Relaxed structures from a DFT study of an O vacancy holding one H in amorphous InGaZnO4 of low density (5.53 g/cm³)

They can include metastable forms and reference structures, such as a clean host or a free molecule. Learned potentials proposed many of the starting structures, and made any amorphous part.

A periodic cell (Ga24HIn24O95Zn24, charge -1), relaxed in r2SCAN:
168
Lattice="13.2654 0 0 0 13.2654 0 0 0 13.2654" pbc="T T T"
O 2.889 5.622 0.043
In 7.626 1.784 0.098
O 11.279 2.983 0.219
Ga 2.822 1.82 0.325
Zn 10.424 9.532 0.638
O 5.653 4.151 0.743
Zn 13.082 2.284 0.78
O 6.76 8.695 0.856
O 3.681 8.612 1.012
O 8.749 10.73 1.027
O 6.298 0.45 1.095
Zn 10.019 5.928 1.19
O 8.038 5.707 1.302
O 4.199 11.989 1.264
In 10.04 12.412 1.344
O 1.96 0.49 1.368
Zn 3.867 4.692 1.435
In 5.121 10.01 1.421
Ga 2.355 11.934 1.426
O 3.24 2.892 1.746
O 9.49 7.802 1.728
Ga 7.626 7.417 1.81
O 12.139 12.537 1.788
O 8.161 2.758 1.901
Zn 10.186 3.037 1.901
Ga 7.099 4.263 1.857
O 11.312 9.801 2.318
O 10.783 4.759 2.538
O 10.231 1.236 2.616
Ga 5.436 13.027 2.551
O 0.143 2.196 2.7
Zn 3.404 7.75 2.667
O 1.449 11.038 2.719
O 4.108 5.961 2.883
Zn 8.074 10.7 2.864
Zn 12.726 10.914 3.007
O 6.173 11.201 2.988
In 2.333 1.654 3.134
Ga 10.273 8.603 3.209
In 12.092 0.71 3.396
O 6.683 7.348 3.405
O 9.193 12.226 3.363
O 3.935 9.865 3.507
O 3.932 0.318 3.597
O 6.677 4.503 3.681
In 8.471 0.939 3.84
Ga 5.546 5.998 3.992
O 8.839 9.37 4.042
O 6.453 0.524 4.052
Ga 11.053 5.547 4.138
O 11.325 7.386 4.096
O 2.153 8.01 4.068
Ga 2.029 9.913 4.129
Zn 0.008 3.173 4.55
O 0.084 9.764 4.588
Ga 5.252 10.582 4.555
O 12.207 12.281 4.553
O 1.831 2.608 4.835
O 9 2.71 4.939
Ga 8.058 4.293 4.914
O 9.367 5.641 4.939
Zn 7.505 8.29 4.883
Zn 10.254 11.792 4.981
O 12.486 4.856 5.094
Ga 4.932 0.402 5.178
O 11.929 1.894 5.184
O 6.036 9.365 5.632
O 4.848 6.271 5.663
In 2.856 6.986 5.691
In 12.159 8.47 5.687
O 2.104 11.006 5.683
O 4.904 11.917 5.817
O 9.41 0.171 5.863
Ga 10.344 1.836 6.006
O 10.953 10.341 6.019
In 0.006 11.322 6.092
O 4.448 1.768 6.258
O 2.019 5.161 6.273
In 2.901 3.275 6.478
O 7.269 4.572 6.513
O 0.397 7.26 6.467
Ga 0.206 5.446 6.56
O 7.822 7.467 6.608
Ga 9.32 6.454 6.665
O 10.696 7.665 7.09
O 2.986 8.542 7.118
In 3.547 10.809 7.153
Zn 5.851 5.627 7.287
O 7.155 1.821 7.539
Zn 8.511 0.401 7.626
O 9.89 5.035 7.649
In 6.495 8.843 7.602
O 1.421 2.543 7.73
O 4.566 4.015 7.739
In 10.077 9.551 7.708
O 13.057 9.828 7.668
O 9.963 2.048 7.801
Ga 5.44 2.353 7.755
Zn 1.069 8.442 7.847
O 12.985 12.47 7.895
In 8.402 3.531 7.969
O 8.128 10.063 7.968
O 12.909 4.856 8.205
O 2.727 12.38 8.255
In 1.122 0.627 8.415
O 5.721 7.139 8.605
O 4.843 9.877 8.595
H 3.251 6.02 8.986
In 3.687 7.856 9.042
Ga 12.654 11.014 9.055
O 4.79 1.523 9.245
Ga 0.543 3.531 9.206
In 11.111 5.502 9.262
O 10.866 10.581 9.336
O 7.914 12.865 9.27
O 7.25 4.254 9.431
Zn 10.938 2.131 9.531
Zn 3.929 4.638 9.521
O 12.91 1.877 9.58
O 1.665 8.213 9.603
Zn 7.913 10.879 9.629
Zn 6.243 0.46 9.788
Ga 3.201 12.469 10.031
O 2.228 3.634 10.099
O 9.284 6.359 10.29
O 11.823 7.253 10.31
O 2.08 0.635 10.364
O 10.205 3.849 10.376
Zn 6.374 7.329 10.532
O 6.964 9.263 10.639
O 4.984 12.331 10.554
O 10.229 0.777 10.685
Zn 3.698 2.21 10.694
O 2.961 10.747 10.725
Ga 8.329 4.789 10.801
In 5.012 10.15 10.799
O 0.01 11.079 10.782
O 12.967 4.313 10.864
In 0.536 7.069 10.948
O 4.411 8.073 11.07
O 4.561 3.988 11.206
Zn 10.531 10.555 11.204
Ga 8.699 13.188 11.164
Zn 0.613 1.547 11.295
O 8.681 11.34 11.342
Ga 10.345 7.23 11.508
O 6.909 5.941 11.647
Ga 1.453 10.236 11.587
O 7.012 0.622 11.655
In 1.639 4.662 11.886
Zn 11.386 4.274 12.009
O 9.787 8.859 12.149
O 7.706 3.524 12.189
Ga 6.02 4.421 12.196
O 1.269 8.587 12.324
O 3.985 1.194 12.374
Zn 10.833 1.423 12.39
O 12.704 0.841 12.632
In 3.095 7.554 12.645
In 7.749 9.842 12.613
O 5.781 10.787 12.732
In 5.323 12.866 12.679
O 1.374 2.732 12.794
O 10.848 5.989 12.763
O 11.112 11.192 12.905
O 9.274 0.456 13.147
O 1.523 11.401 13.101
In 12.89 12.131 13.073

A periodic cell (Ga24HIn24O95Zn24, charge -1), relaxed in HSE06:
168
Lattice="13.2654 0 0 0 13.2654 0 0 0 13.2654" pbc="T T T"
O 2.882 5.632 0.007
In 7.631 1.782 0.093
O 11.279 2.986 0.246
Ga 2.848 1.796 0.345
Zn 10.454 9.552 0.633
O 5.655 4.193 0.72
Zn 13.1 2.318 0.78
O 6.79 8.729 0.864
O 3.709 8.605 1.015
O 8.773 10.742 1.017
O 6.287 0.459 1.091
Zn 10.043 5.932 1.198
O 8.052 5.729 1.281
O 4.194 11.971 1.268
O 1.981 0.476 1.394
Zn 3.855 4.684 1.41
In 5.13 10.015 1.412
Ga 2.351 11.92 1.442
In 10.04 12.42 1.351
O 9.508 7.802 1.727
O 3.303 2.861 1.763
Ga 7.107 4.286 1.819
Ga 7.645 7.432 1.802
O 12.122 12.551 1.796
O 8.165 2.788 1.854
Zn 10.183 3.039 1.913
O 11.337 9.783 2.32
Ga 5.436 13.028 2.546
O 10.8 4.766 2.556
O 10.215 1.241 2.657
O 0.147 2.174 2.713
Zn 3.394 7.75 2.672
O 1.455 11.029 2.744
Zn 8.076 10.701 2.85
O 4.098 5.96 2.856
Zn 12.736 10.908 3.017
O 6.165 11.2 2.984
In 2.348 1.665 3.136
Ga 10.285 8.6 3.206
In 12.083 0.71 3.403
O 6.676 7.342 3.379
O 9.199 12.22 3.363
O 3.929 9.86 3.517
O 3.943 0.326 3.595
O 6.688 4.515 3.647
In 8.477 0.908 3.879
Ga 5.538 5.992 3.954
O 8.831 9.352 4.008
O 6.461 0.515 4.052
O 11.317 7.392 4.128
O 2.158 8.003 4.088
Ga 11.068 5.551 4.154
Ga 2.033 9.903 4.151
Zn 0.008 3.168 4.552
O 0.086 9.757 4.616
Ga 5.239 10.593 4.551
O 12.22 12.282 4.56
O 1.852 2.649 4.811
O 8.981 2.704 4.94
Ga 8.054 4.295 4.888
O 9.368 5.634 4.926
Zn 7.48 8.302 4.857
Zn 10.27 11.795 4.986
O 12.479 4.846 5.136
Ga 4.936 0.408 5.17
O 11.919 1.892 5.183
O 4.83 6.263 5.621
O 6.043 9.395 5.629
In 2.85 6.969 5.697
In 12.151 8.475 5.713
O 2.111 10.986 5.711
O 4.89 11.925 5.814
O 9.411 0.175 5.864
Ga 10.336 1.845 5.999
O 10.927 10.321 6.015
In 0.021 11.318 6.09
O 4.435 1.763 6.251
O 2.006 5.165 6.314
In 2.894 3.275 6.473
O 7.258 4.583 6.48
O 0.355 7.247 6.5
Ga 0.193 5.439 6.607
Ga 9.291 6.471 6.629
O 7.792 7.47 6.577
O 10.66 7.67 7.105
O 2.999 8.516 7.114
Zn 5.832 5.642 7.243
In 3.553 10.842 7.175
O 7.135 1.831 7.509
Zn 8.492 0.425 7.628
O 9.849 5.052 7.618
In 6.481 8.85 7.582
O 13.047 9.813 7.645
Ga 5.42 2.344 7.745
O 1.437 2.514 7.712
O 4.562 4.012 7.716
In 10.063 9.56 7.707
O 9.932 2.07 7.783
Zn 1.088 8.454 7.829
In 8.373 3.538 7.925
O 13.016 12.435 7.887
O 8.119 10.032 7.99
O 12.898 4.86 8.274
O 2.723 12.375 8.3
In 1.116 0.61 8.433
O 5.719 7.157 8.587
O 4.831 9.883 8.594
H 3.263 6.037 9.009
In 3.691 7.861 9.039
Ga 12.661 10.987 9.041
O 4.794 1.531 9.246
Ga 0.546 3.483 9.181
In 11.034 5.554 9.208
O 10.874 10.563 9.326
O 7.903 12.869 9.271
O 7.283 4.233 9.426
O 12.875 1.83 9.457
Zn 10.924 2.151 9.51
Zn 3.935 4.619 9.506
O 1.679 8.231 9.591
Zn 7.9 10.886 9.632
Zn 6.229 0.456 9.809
O 2.235 3.637 10.063
Ga 3.169 12.493 10.084
O 9.274 6.381 10.311
O 11.843 7.186 10.317
O 2.037 0.66 10.387
O 10.252 3.901 10.36
Zn 6.375 7.352 10.525
O 4.966 12.335 10.565
O 10.191 0.84 10.7
Zn 3.676 2.193 10.697
O 6.948 9.291 10.663
Ga 8.329 4.796 10.796
In 4.997 10.164 10.807
O 2.959 10.777 10.8
O 0.007 11.029 10.767
In 0.581 7.055 10.909
O 13.053 3.907 11.025
O 4.404 8.089 11.066
O 4.558 3.968 11.196
Zn 10.554 10.557 11.205
Ga 8.699 13.192 11.159
Zn 0.524 1.739 11.276
O 8.702 11.346 11.334
Ga 10.367 7.222 11.52
O 6.891 5.931 11.61
Ga 1.438 10.225 11.612
O 7.019 0.61 11.668
In 1.645 4.647 11.864
Zn 11.411 4.273 12.011
O 9.82 8.859 12.146
O 7.699 3.519 12.175
Ga 6.017 4.413 12.171
O 1.298 8.551 12.304
O 3.984 1.163 12.376
Zn 10.832 1.428 12.415
O 12.713 0.87 12.62
In 7.761 9.87 12.613
In 3.123 7.56 12.652
O 5.788 10.797 12.735
In 5.33 12.864 12.685
O 10.874 5.984 12.766
O 1.438 2.749 12.865
O 11.139 11.215 12.902
O 1.473 11.364 13.146
In 12.891 12.183 13.088
O 9.274 0.457 13.166

A periodic cell (Ga24HIn24O95Zn24, charge +1), relaxed in r2SCAN:
168
Lattice="13.2654 0 0 0 13.2654 0 0 0 13.2654" pbc="T T T"
In 7.623 1.773 0.132
O 11.36 3.043 0.249
O 2.909 5.625 0.233
Ga 2.836 1.744 0.341
Zn 10.404 9.558 0.64
Zn 13.137 2.282 0.78
O 6.706 8.685 0.784
O 3.6 8.622 0.928
O 5.561 4.264 1.024
O 8.724 10.763 1.026
O 6.263 0.459 1.074
O 4.179 11.97 1.228
O 8.023 5.717 1.26
Zn 10.021 5.965 1.268
In 10.034 12.44 1.335
O 1.925 0.445 1.361
In 5.08 9.99 1.372
Ga 2.34 11.898 1.427
Zn 3.716 4.662 1.697
O 9.427 7.842 1.722
O 3.265 2.808 1.762
Ga 7.581 7.43 1.764
O 12.132 12.566 1.771
O 8.165 2.765 1.918
Zn 10.221 3.037 1.903
Ga 7.139 4.286 1.945
O 11.26 9.823 2.334
Ga 5.418 12.995 2.518
O 10.223 1.243 2.619
O 10.727 4.757 2.599
Zn 3.319 7.778 2.599
O 0.165 2.183 2.719
O 1.41 11.014 2.7
Zn 8.066 10.713 2.871
O 6.152 11.175 2.95
O 3.978 6.004 3.044
Zn 12.693 10.927 2.991
In 2.308 1.615 3.148
Ga 10.218 8.615 3.206
In 12.085 0.721 3.398
O 6.645 7.38 3.363
O 9.182 12.237 3.365
O 3.905 9.833 3.454
O 3.898 0.259 3.566
O 6.697 4.556 3.75
In 8.463 0.941 3.843
O 6.436 0.512 4.018
Ga 5.528 6.041 3.987
O 2.084 8.023 4.031
O 11.263 7.37 4.067
O 8.81 9.385 4.085
Ga 1.977 9.911 4.111
Ga 11.045 5.53 4.195
Ga 5.235 10.53 4.502
O 12.195 12.288 4.542
Zn 0.036 3.189 4.566
O 0.039 9.768 4.583
O 1.92 2.796 4.747
Zn 7.471 8.282 4.88
O 8.992 2.693 4.962
Ga 8.06 4.277 4.976
O 9.372 5.61 5.033
Zn 10.256 11.793 4.968
Ga 4.914 0.341 5.12
O 11.95 1.907 5.193
O 12.469 4.842 5.173
In 2.837 6.996 5.615
In 12.096 8.463 5.628
O 5.988 9.331 5.625
O 2.065 11.019 5.648
O 4.827 6.301 5.659
O 4.907 11.873 5.77
O 9.442 0.168 5.883
Ga 10.36 1.839 6.012
O 10.977 10.365 6.043
In 13.229 11.308 6.09
O 4.41 1.704 6.211
In 2.979 3.362 6.429
O 2.038 5.226 6.411
O 0.329 7.273 6.399
O 7.24 4.491 6.576
Ga 0.202 5.479 6.613
O 7.677 7.361 6.605
Ga 9.265 6.476 6.706
O 10.629 7.686 7.07
O 2.97 8.572 7.07
In 3.543 10.798 7.072
Zn 5.848 5.681 7.193
O 7.202 1.772 7.542
Zn 8.564 0.346 7.628
Ga 5.485 2.288 7.571
O 1.491 2.463 7.566
In 6.456 8.822 7.597
O 4.681 4 7.72
In 10.093 9.583 7.724
O 13.084 9.849 7.732
O 9.987 2.088 7.815
O 9.754 5.089 7.795
Zn 1.056 8.455 7.754
O 12.946 12.491 7.887
In 8.385 3.495 8.014
O 8.118 9.997 7.977
O 2.752 12.377 8.187
O 12.957 4.857 8.297
In 1.139 0.586 8.351
O 5.579 7.084 8.622
O 4.824 9.881 8.566
Ga 0.716 3.463 8.964
In 3.661 7.946 9.008
Ga 12.633 11.056 9.071
O 4.988 1.825 9.321
In 11.056 5.46 9.322
O 1.662 7.523 9.271
O 10.845 10.629 9.345
O 7.911 12.861 9.262
O 13.008 1.955 9.541
Zn 11.047 2.118 9.496
O 7.2 4.171 9.555
Zn 7.937 10.885 9.611
Zn 5.262 3.953 9.667
Zn 6.263 0.489 9.794
Ga 3.135 12.355 9.981
O 2.138 3.422 10.108
O 2.059 0.543 10.315
O 11.662 7.265 10.261
O 10.797 3.795 10.511
O 9.189 6.19 10.526
O 4.929 12.371 10.484
Zn 3.514 2.05 10.599
Zn 6.24 7.426 10.583
O 6.963 9.275 10.622
O 2.901 10.636 10.637
O 10.216 0.846 10.667
In 0.394 7.031 10.815
In 5.028 10.206 10.763
O 13.264 11.086 10.791
Ga 8.014 4.905 11.049
O 4.378 8.172 11.013
H 2.557 6.282 11.098
Zn 10.522 10.566 11.215
Ga 8.725 13.211 11.175
Zn 0.67 1.61 11.264
O 8.675 11.363 11.337
O 4.428 3.964 11.391
O 0.156 5.101 11.471
Ga 10.293 7.218 11.596
Ga 1.413 10.226 11.622
O 7.024 0.643 11.652
O 6.57 5.962 11.697
In 2.173 4.526 11.888
O 1.253 8.469 12.08
O 9.746 8.878 12.144
Zn 11.705 4.469 12.192
O 3.951 1.16 12.323
Zn 10.848 1.561 12.342
O 7.494 3.602 12.328
Ga 5.785 4.483 12.514
O 12.715 0.892 12.568
In 3.114 7.479 12.579
In 7.74 9.879 12.609
In 5.315 12.882 12.648
O 5.767 10.816 12.688
O 1.441 2.699 12.797
O 10.927 6.12 12.892
O 11.114 11.2 12.908
O 9.305 0.516 13.129
O 1.48 11.34 13.114
In 12.875 12.193 13.054

A periodic cell (Ga24HIn24O95Zn24, charge +1), relaxed in HSE06:
168
Lattice="13.2654 0 0 0 13.2654 0 0 0 13.2654" pbc="T T T"
In 7.615 1.772 0.131
O 2.93 5.626 0.213
Ga 2.831 1.738 0.344
O 11.369 3.041 0.263
Zn 10.414 9.571 0.632
Zn 13.142 2.282 0.779
O 6.722 8.721 0.798
O 3.625 8.604 0.922
O 5.56 4.269 1.014
O 8.736 10.779 1.018
O 6.247 0.468 1.07
O 8.011 5.745 1.237
O 4.17 11.957 1.229
Zn 10.017 5.981 1.277
In 10.021 12.452 1.339
O 1.937 0.441 1.374
In 5.074 9.993 1.364
Ga 2.333 11.894 1.427
Zn 3.717 4.664 1.689
O 9.426 7.851 1.731
O 3.256 2.806 1.76
Ga 7.584 7.45 1.763
O 12.102 12.576 1.774
O 8.17 2.799 1.866
Zn 10.214 3.039 1.908
Ga 7.143 4.307 1.919
O 11.279 9.807 2.325
Ga 5.421 12.993 2.515
O 10.711 4.769 2.611
Zn 3.319 7.773 2.599
O 10.204 1.25 2.654
O 0.164 2.15 2.725
O 1.413 11.001 2.699
Zn 8.067 10.717 2.863
O 6.145 11.176 2.944
O 3.992 6.003 3.036
Zn 12.696 10.919 2.996
In 2.316 1.619 3.144
Ga 10.228 8.62 3.203
In 12.067 0.717 3.406
O 6.654 7.38 3.361
O 3.907 9.825 3.449
O 9.189 12.235 3.368
O 3.913 0.276 3.557
O 6.721 4.572 3.731
In 8.47 0.911 3.891
O 6.446 0.5 4.02
Ga 5.539 6.042 3.974
O 2.099 8.016 4.046
O 11.258 7.381 4.086
O 8.814 9.385 4.069
Ga 1.977 9.9 4.112
Ga 11.058 5.541 4.197
Zn 0.036 3.175 4.55
Ga 5.228 10.53 4.492
O 12.208 12.287 4.544
O 0.038 9.759 4.593
O 1.925 2.778 4.746
Zn 7.473 8.294 4.876
O 8.977 2.688 4.968
Ga 8.071 4.285 4.966
Zn 10.27 11.797 4.974
Ga 4.918 0.339 5.112
O 9.399 5.594 5.06
O 11.939 1.905 5.193
O 12.485 4.838 5.155
O 4.831 6.305 5.64
In 2.852 6.991 5.619
In 12.094 8.466 5.645
O 5.995 9.35 5.624
O 2.07 10.998 5.651
O 4.888 11.871 5.757
O 9.442 0.177 5.887
Ga 10.355 1.853 6.012
O 10.969 10.359 6.045
In 13.241 11.297 6.082
O 4.417 1.7 6.202
In 2.975 3.351 6.418
O 2.046 5.219 6.389
O 0.304 7.258 6.412
O 7.257 4.521 6.565
Ga 0.21 5.467 6.6
O 7.687 7.381 6.604
Ga 9.265 6.482 6.715
O 10.613 7.708 7.068
O 2.975 8.553 7.073
In 3.543 10.797 7.07
Zn 5.835 5.68 7.181
O 7.199 1.801 7.529
Zn 8.555 0.38 7.638
Ga 5.476 2.28 7.567
O 1.528 2.433 7.575
In 6.445 8.824 7.585
O 4.677 3.99 7.704
Zn 1.057 8.431 7.75
In 10.07 9.59 7.712
O 13.094 9.838 7.706
O 9.976 2.115 7.809
O 9.743 5.115 7.832
O 12.974 12.468 7.874
In 8.377 3.518 7.998
O 8.104 9.98 7.996
O 2.756 12.356 8.196
O 12.967 4.83 8.278
In 1.149 0.563 8.351
O 5.567 7.102 8.611
O 4.813 9.881 8.563
Ga 0.712 3.43 8.943
In 3.659 7.96 9.011
Ga 12.636 11.029 9.048
O 4.988 1.825 9.316
In 11.071 5.444 9.333
O 1.665 7.562 9.303
O 10.85 10.611 9.326
O 7.902 12.87 9.264
O 13.013 1.917 9.507
Zn 11.053 2.11 9.49
O 7.202 4.17 9.545
Zn 7.921 10.896 9.612
Zn 5.269 3.938 9.659
Zn 6.252 0.485 9.814
Ga 3.139 12.347 9.986
O 2.088 3.398 10.139
O 2.066 0.533 10.303
O 11.665 7.238 10.271
O 10.896 3.789 10.516
O 4.929 12.363 10.49
Zn 3.509 2.05 10.606
O 9.2 6.15 10.567
Zn 6.221 7.441 10.582
O 6.947 9.292 10.644
O 10.185 0.878 10.675
O 2.907 10.651 10.681
In 0.394 7.053 10.832
In 5.019 10.208 10.776
O -0.001 11.047 10.762
O 4.366 8.184 11.01
Ga 7.977 4.908 11.052
H 2.575 6.282 11.084
Zn 10.527 10.554 11.204
Ga 8.721 13.211 11.179
Zn 0.678 1.615 11.251
O 8.684 11.367 11.331
O 4.413 3.941 11.376
O 0.178 5.158 11.541
Ga 10.295 7.209 11.605
Ga 1.402 10.231 11.632
O 7.023 0.631 11.667
O 6.527 5.95 11.673
In 2.163 4.532 11.89
O 1.259 8.476 12.096
O 9.746 8.874 12.138
Zn 11.725 4.49 12.222
O 3.94 1.14 12.331
O 7.459 3.591 12.308
Zn 10.85 1.563 12.351
Ga 5.756 4.471 12.503
O 12.72 0.886 12.554
In 3.109 7.48 12.575
In 7.743 9.901 12.611
O 5.767 10.828 12.69
In 5.31 12.881 12.655
O 1.445 2.697 12.802
O 10.938 6.139 12.912
O 11.121 11.206 12.895
O 9.3 0.524 13.143
O 1.445 11.345 13.124
In 12.858 12.205 13.076

A periodic cell (Ga24HIn24O95Zn24, charge +1), relaxed in r2SCAN:
168
Lattice="13.2654 0 0 0 13.2654 0 0 0 13.2654" pbc="T T T"
In 7.599 1.768 0.077
Ga 2.807 1.73 0.295
O 11.388 3.024 0.255
Zn 10.34 9.533 0.696
Zn 13.136 2.205 0.773
O 6.676 8.683 0.801
O 5.502 4.13 0.938
O 3.552 8.689 1.037
O 6.351 0.392 1.085
O 7.96 5.76 1.146
O 8.685 10.763 1.062
Zn 9.964 5.961 1.275
O 4.192 11.99 1.27
O 1.923 0.467 1.354
In 5.088 10.011 1.407
In 10.004 12.436 1.365
Ga 2.357 11.919 1.496
O 3.022 2.959 1.635
Zn 3.723 4.724 1.588
O 8.19 2.838 1.774
Ga 7.104 4.304 1.815
Ga 7.559 7.44 1.77
O 9.409 7.832 1.794
O 12.107 12.555 1.82
Zn 10.205 3.016 1.889
O 11.269 9.815 2.363
Ga 5.443 13.01 2.525
O 10.184 1.227 2.642
O 10.695 4.752 2.578
O 0.129 2.153 2.712
Zn 3.374 7.853 2.743
O 1.429 11.083 2.804
O 4.039 6.046 2.887
Zn 8.065 10.713 2.921
Zn 12.691 10.939 3.048
O 6.156 11.178 2.978
In 2.3 1.681 3.109
Ga 10.225 8.629 3.258
In 12.05 0.712 3.45
O 6.638 7.38 3.367
O 9.229 12.193 3.433
O 3.913 0.358 3.517
O 3.897 9.847 3.482
O 6.703 4.564 3.637
In 8.476 0.865 3.929
Ga 5.513 6.02 3.945
O 6.442 0.5 4.034
O 11.266 7.383 4.116
O 8.835 9.412 4.149
Ga 11.042 5.541 4.157
O 2.146 8.023 4.188
Ga 1.988 9.912 4.18
Zn 0.018 3.22 4.523
Ga 5.218 10.563 4.528
O 0.053 9.772 4.603
O 12.227 12.296 4.624
O 1.912 2.886 4.68
Ga 8.038 4.267 4.896
Zn 7.448 8.313 4.856
O 8.959 2.68 4.955
O 9.385 5.572 5.019
Zn 10.303 11.761 5.048
Ga 4.889 0.358 5.112
O 12.517 4.916 5.077
O 11.919 1.971 5.198
O 4.819 6.277 5.617
O 5.973 9.342 5.621
In 12.164 8.436 5.667
In 2.864 7.064 5.838
O 2.09 10.875 5.797
O 4.843 11.899 5.751
O 9.471 0.183 5.915
Ga 10.338 1.895 6.038
O 11.065 10.335 6.128
O 4.364 1.694 6.188
In 13.253 11.258 6.18
In 2.963 3.365 6.38
O 7.148 4.48 6.457
O 2.018 5.234 6.476
O 0.404 7.338 6.522
O 7.683 7.365 6.546
Ga 0.191 5.538 6.555
Ga 9.273 6.485 6.659
Zn 6.111 5.976 7.058
O 10.681 7.616 7.11
In 3.595 10.754 7.194
O 1.404 2.451 7.475
O 3.067 8.425 7.461
Zn 8.555 0.383 7.639
O 7.131 1.753 7.552
Ga 5.378 2.225 7.646
In 6.493 8.958 7.606
O 4.546 3.88 7.709
O 9.924 2.167 7.83
O 9.572 5.119 7.837
In 10.212 9.523 7.823
O 13.169 9.822 7.883
O 12.975 12.484 7.943
In 8.21 3.517 7.967
O 8.25 9.976 7.995
O 12.719 4.821 8.103
Zn 1.12 8.4 8.05
O 2.742 12.383 8.216
In 1.209 0.582 8.316
O 5.118 10.269 8.514
O 5.821 7.209 8.584
Ga 0.439 3.424 8.738
In 3.6 7.034 9.128
O 4.836 1.412 9.189
Ga 12.683 11.076 9.161
H 2.426 4.613 9.312
In 10.956 5.516 9.269
O 7.982 12.832 9.263
O 10.906 10.609 9.433
O 13.006 1.898 9.513
Zn 11.006 2.173 9.495
O 6.952 4.244 9.451
Zn 4.969 4.661 9.458
O 1.492 7.235 9.503
Zn 7.934 10.858 9.618
Zn 6.287 0.352 9.745
O 1.87 3.983 9.81
Ga 3.216 12.464 9.98
O 2.182 0.721 10.3
O 11.5 7.284 10.312
O 11.151 3.87 10.48
Zn 6.246 7.465 10.533
O 9.076 6.087 10.579
O 6.952 9.286 10.647
O 2.886 10.738 10.63
O 4.956 12.339 10.581
O 10.178 0.938 10.681
Zn 3.845 1.987 10.684
In 4.965 10.154 10.653
O 4.296 8.131 10.928
O 0.015 11.149 10.896
Ga 7.77 4.893 10.975
In 0.17 7.153 11.043
Zn 0.605 1.42 11.223
O 4.232 3.849 11.228
Ga 8.738 13.202 11.167
Zn 10.482 10.515 11.272
O 8.669 11.358 11.357
O 7.03 0.609 11.629
O 6.318 5.918 11.623
Ga 10.128 7.166 11.641
Ga 1.468 10.293 11.661
In 2.126 4.457 11.895
O 0.265 5.332 11.956
O 1.307 8.527 12.145
O 7.308 3.553 12.207
O 9.651 8.844 12.198
Zn 11.754 4.504 12.264
O 4.073 1.162 12.435
Zn 10.843 1.545 12.376
Ga 5.575 4.402 12.415
O 12.696 0.813 12.59
O 1.426 2.614 12.624
In 3.2 7.655 12.619
In 7.684 9.893 12.623
O 5.689 10.733 12.683
In 5.366 12.806 12.678
O 10.896 6.135 12.915
O 11.084 11.147 12.962
O 9.308 0.5 13.132
O 3.224 5.674 13.138
In 12.852 12.114 13.122
O 1.492 11.337 13.2
